Relaxed structures: Fm-3m NaI(100) on F-43m AlP(100)

8 cells of NaI(100) on 10 of AlP(100), with [010] along [02-1]; the film is strained by −4.3% and −4.3% in the plane and +2.1% along its normal. The learned potential PET-MAD placed the film on the substrate, for up to three pairs of terminations. DFT then relaxed up to 6 Å on each side of the interface, with the rest of the substrate held and the rest of the film rigid, and the same atoms of each slab alone.

The interface (70 Al, 48 I, 48 Na and 70 P atoms), relaxed in r2SCAN+rVV10:
236
Lattice="-3.8633 11.59 0 -11.59 -3.8633 0 0 0 53.76" pbc="T T F"
P -5.793 -0.013 7.37
P -9.656 3.85 7.37
P -1.93 3.85 7.37
P -13.52 7.714 7.37
P -5.793 7.714 7.37
Al -12.085 0.002 9.066
Al -7.234 -0.001 9.062
Al -4.359 0.002 9.066
Al -11.097 3.862 9.062
Al -8.222 3.865 9.066
Al -3.37 3.862 9.062
Al -14.96 7.725 9.062
Al -12.085 7.729 9.066
Al -7.234 7.725 9.062
Al -4.359 7.729 9.066
P -11.588 -1.932 10.335
P -7.73 -1.929 10.337
P -11.594 1.934 10.337
P -7.725 1.931 10.335
P -3.867 1.934 10.337
P -11.588 5.794 10.335
P -7.73 5.797 10.337
P -3.861 5.794 10.335
P -7.725 9.658 10.335
P -3.867 9.661 10.337
Al -9.658 -1.901 11.717
Al -9.657 1.899 11.713
Al -1.93 1.899 11.713
Al -13.521 1.963 11.717
Al -5.795 1.963 11.717
Al -13.52 5.763 11.713
Al -9.658 5.826 11.717
Al -5.794 5.763 11.713
Al -9.657 9.626 11.713
Al -5.795 9.689 11.717
P -9.659 0 13.093
P -5.794 -0.003 13.054
P -1.932 0 13.093
P -13.522 3.864 13.093
P -9.658 3.861 13.054
P -5.795 3.864 13.093
P -1.931 3.861 13.054
P -13.521 7.724 13.054
P -9.659 7.727 13.093
P -5.794 7.724 13.054
Al -11.59 0 14.434
Al -7.727 0 14.434
Al -3.863 0 14.434
Al 0 0 14.434
Al -11.59 3.863 14.434
Al -7.727 3.863 14.434
Al -3.863 3.863 14.434
Al -11.59 7.727 14.434
Al -7.727 7.727 14.434
Al -3.863 7.727 14.434
P -11.59 -1.932 15.8
P -7.727 -1.932 15.8
P -11.59 1.932 15.8
P -7.727 1.932 15.8
P -3.863 1.932 15.8
P -11.59 5.795 15.8
P -7.727 5.795 15.8
P -3.863 5.795 15.8
P -7.727 9.658 15.8
P -3.863 9.658 15.8
Al -9.658 -1.932 17.166
Al -5.795 -1.932 17.166
Al -9.658 1.932 17.166
Al -5.795 1.932 17.166
Al -1.932 1.932 17.166
Al -13.522 5.795 17.166
Al -9.658 5.795 17.166
Al -5.795 5.795 17.166
Al -1.932 5.795 17.166
Al -5.795 9.658 17.166
P -9.658 0 18.532
P -5.795 0 18.532
P -1.932 0 18.532
P -13.522 3.863 18.532
P -9.658 3.863 18.532
P -5.795 3.863 18.532
P -1.932 3.863 18.532
P -13.522 7.727 18.532
P -9.658 7.727 18.532
P -5.795 7.727 18.532
Al -11.59 0 19.898
Al -7.727 0 19.898
Al -3.863 0 19.898
Al 0 0 19.898
Al -11.59 3.863 19.898
Al -7.727 3.863 19.898
Al -3.863 3.863 19.898
Al -11.59 7.727 19.898
Al -7.727 7.727 19.898
Al -3.863 7.727 19.898
P -7.744 -1.929 21.249
P -7.71 5.793 21.248
P -11.594 -1.94 21.283
P -11.595 1.932 21.255
P -7.728 1.931 21.277
P -3.855 1.931 21.253
P -11.613 5.791 21.266
P -3.86 5.803 21.285
P -7.708 9.663 21.265
P -3.862 9.658 21.272
Al -9.646 -1.962 22.645
Al -5.81 -1.902 22.581
Al -9.685 1.903 22.628
Al -1.954 1.902 22.647
Al -13.496 1.962 22.646
Al -5.768 1.956 22.62
Al -9.646 5.77 22.578
Al -5.81 5.821 22.646
Al -13.541 5.798 22.667
Al -5.776 9.652 22.659
P -9.662 7.729 23.893
P -9.675 -0.034 24.024
P -5.792 0.021 23.985
P -9.657 3.85 23.981
P -5.778 3.884 24.018
P -1.924 3.864 23.986
P -1.915 -0.017 24.059
P -13.529 3.874 24.067
P -13.537 7.729 24.068
P -5.784 7.725 24.061
Al -11.53 7.299 25.24
Al -7.791 8.156 25.233
Al -11.621 -0.515 25.289
Al -3.883 -0.497 25.274
Al -7.728 0.495 25.255
Al -7.726 3.369 25.253
Al -11.556 4.363 25.28
Al -3.828 4.371 25.273
Al -11.596 -3.592 25.494
Al -3.863 7.449 25.484
P -7.764 1.932 26.935
P -11.122 5.85 26.88
P -8.18 9.606 26.877
P -11.719 -1.909 26.978
P -3.845 5.763 26.97
I -3.841 9.649 27.09
Na -6.731 8.713 29.326
Na -12.182 6.701 29.588
Na -2.73 6.576 29.651
Na -0.717 1.122 29.834
I -9.358 -2.073 30.078
I -3.519 0.022 30.085
I -11.5 3.785 30.079
Na -6.452 -0.978 30.21
Na -10.373 0.875 30.173
Na -4.627 2.986 30.227
I -1.717 3.869 30.209
I -5.655 5.968 30.225
I -9.429 7.699 30.18
Na -8.547 4.791 30.254
I -7.489 1.915 30.363
Na -9.41 -1.978 33.336
Na -3.622 0.003 33.344
I -0.712 0.927 33.267
Na -11.404 3.821 33.348
I -12.366 6.709 33.276
I -2.709 6.771 33.31
I -6.523 -0.982 33.42
I -10.403 0.924 33.407
I -4.612 2.904 33.426
Na -1.715 3.856 33.391
I -8.504 4.806 33.438
Na -5.605 5.823 33.408
Na -9.438 7.71 33.378
I -6.532 8.719 33.364
Na -7.508 1.912 33.506
Na -3.654 9.636 33.606
I -9.442 -1.946 36.654
Na -6.545 -0.98 36.654
I -3.647 -0.014 36.654
Na -10.408 0.952 36.654
Na -0.75 0.952 36.654
I -7.511 1.918 36.654
Na -4.613 2.884 36.654
I -11.374 3.849 36.654
I -1.716 3.849 36.654
Na -8.476 4.815 36.654
I -5.579 5.781 36.654
Na -12.34 6.747 36.654
Na -2.681 6.747 36.654
I -9.442 7.713 36.654
Na -6.545 8.679 36.654
I -3.647 9.645 36.654
Na -9.442 -1.946 39.911
I -6.545 -0.98 39.911
Na -3.647 -0.014 39.911
I -10.408 0.952 39.911
I -0.75 0.952 39.911
Na -7.511 1.918 39.911
I -4.613 2.884 39.911
Na -11.374 3.849 39.911
Na -1.716 3.849 39.911
I -8.476 4.815 39.911
Na -5.579 5.781 39.911
I -12.34 6.747 39.911
I -2.681 6.747 39.911
Na -9.442 7.713 39.911
I -6.545 8.679 39.911
Na -3.647 9.645 39.911
I -9.441 -1.943 43.116
I -3.646 -0.012 43.116
I -7.509 1.92 43.116
I -11.373 3.852 43.116
I -1.714 3.852 43.116
I -5.578 5.784 43.116
I -9.441 7.715 43.116
I -3.646 9.647 43.116
Na -6.543 -0.978 43.197
Na -10.407 0.954 43.197
Na -0.748 0.954 43.197
Na -4.612 2.886 43.197
Na -8.475 4.817 43.197
Na -12.338 6.749 43.197
Na -2.68 6.749 43.197
Na -6.543 8.681 43.197
Na -9.435 -1.94 46.24
Na -3.64 -0.008 46.24
Na -7.503 1.924 46.24
Na -11.367 3.855 46.24
Na -1.708 3.855 46.24
Na -5.572 5.787 46.24
Na -9.435 7.719 46.24
Na -3.64 9.65 46.24
I -6.538 -0.974 46.477
I -10.401 0.958 46.477
I -0.743 0.958 46.477
I -4.606 2.889 46.477
I -8.47 4.821 46.477
I -12.333 6.753 46.477
I -2.675 6.753 46.477
I -6.538 8.685 46.477

The strained slab of Fm-3m NaI(100) alone (48 I and 48 Na atoms), relaxed in r2SCAN+rVV10:
96
Lattice="-3.8633 11.59 0 -11.59 -3.8633 0 0 0 30.24" pbc="T T F"
I -9.424 -1.951 6.93
I -3.638 -0.021 6.927
I -7.496 1.914 6.925
I -11.36 3.846 6.936
I -1.7 3.843 6.924
I -5.562 5.775 6.931
I -9.427 7.706 6.93
I -3.632 9.639 6.929
Na -6.523 -0.983 7.157
Na -10.392 0.949 7.154
Na -0.735 0.943 7.15
Na -4.596 2.877 7.157
Na -8.46 4.81 7.156
Na -12.323 6.746 7.159
Na -2.666 6.741 7.157
Na -6.527 8.673 7.162
Na -9.429 -1.949 10.179
Na -3.632 -0.019 10.191
Na -7.496 1.913 10.179
Na -11.362 3.847 10.188
Na -1.703 3.843 10.18
Na -5.565 5.777 10.188
Na -9.43 7.71 10.175
Na -3.632 9.641 10.186
I -6.53 -0.983 10.286
I -10.395 0.947 10.283
I -0.737 0.947 10.282
I -4.6 2.878 10.284
I -8.463 4.813 10.285
I -12.327 6.743 10.287
I -2.668 6.741 10.285
I -6.53 8.674 10.287
I -9.432 -1.953 13.493
Na -6.534 -0.987 13.493
I -3.637 -0.021 13.493
Na -10.398 0.944 13.493
Na -0.739 0.944 13.493
I -7.5 1.91 13.493
Na -4.603 2.876 13.493
I -11.363 3.842 13.493
I -1.705 3.842 13.493
Na -8.466 4.808 13.493
I -5.568 5.774 13.493
Na -12.329 6.739 13.493
Na -2.671 6.74 13.493
I -9.432 7.705 13.493
Na -6.534 8.671 13.493
I -3.637 9.637 13.493
Na -9.432 -1.953 16.751
I -6.534 -0.987 16.751
Na -3.637 -0.021 16.751
I -10.398 0.944 16.751
I -0.739 0.944 16.751
Na -7.5 1.91 16.751
I -4.603 2.876 16.751
Na -11.363 3.842 16.751
Na -1.705 3.842 16.751
I -8.466 4.808 16.751
Na -5.568 5.774 16.751
I -12.329 6.739 16.751
I -2.671 6.74 16.751
Na -9.432 7.705 16.751
I -6.534 8.671 16.751
Na -3.637 9.637 16.751
I -9.431 -1.951 19.955
Na -6.533 -0.985 20.036
I -3.635 -0.019 19.955
Na -10.396 0.947 20.036
Na -0.738 0.947 20.036
I -7.499 1.913 19.955
Na -4.601 2.878 20.036
I -11.362 3.844 19.955
I -1.704 3.844 19.955
Na -8.464 4.81 20.036
I -5.567 5.776 19.955
Na -12.328 6.742 20.036
Na -2.669 6.742 20.036
I -9.431 7.708 19.955
Na -6.533 8.673 20.036
I -3.635 9.639 19.955
Na -9.425 -1.947 23.079
Na -3.63 -0.015 23.079
Na -7.493 1.916 23.079
Na -11.356 3.848 23.079
Na -1.698 3.848 23.079
Na -5.561 5.78 23.079
Na -9.425 7.711 23.079
Na -3.63 9.643 23.079
I -6.527 -0.981 23.316
I -10.391 0.95 23.316
I -0.732 0.95 23.316
I -4.596 2.882 23.316
I -8.459 4.814 23.316
I -12.322 6.745 23.316
I -2.664 6.745 23.316
I -6.527 8.677 23.316
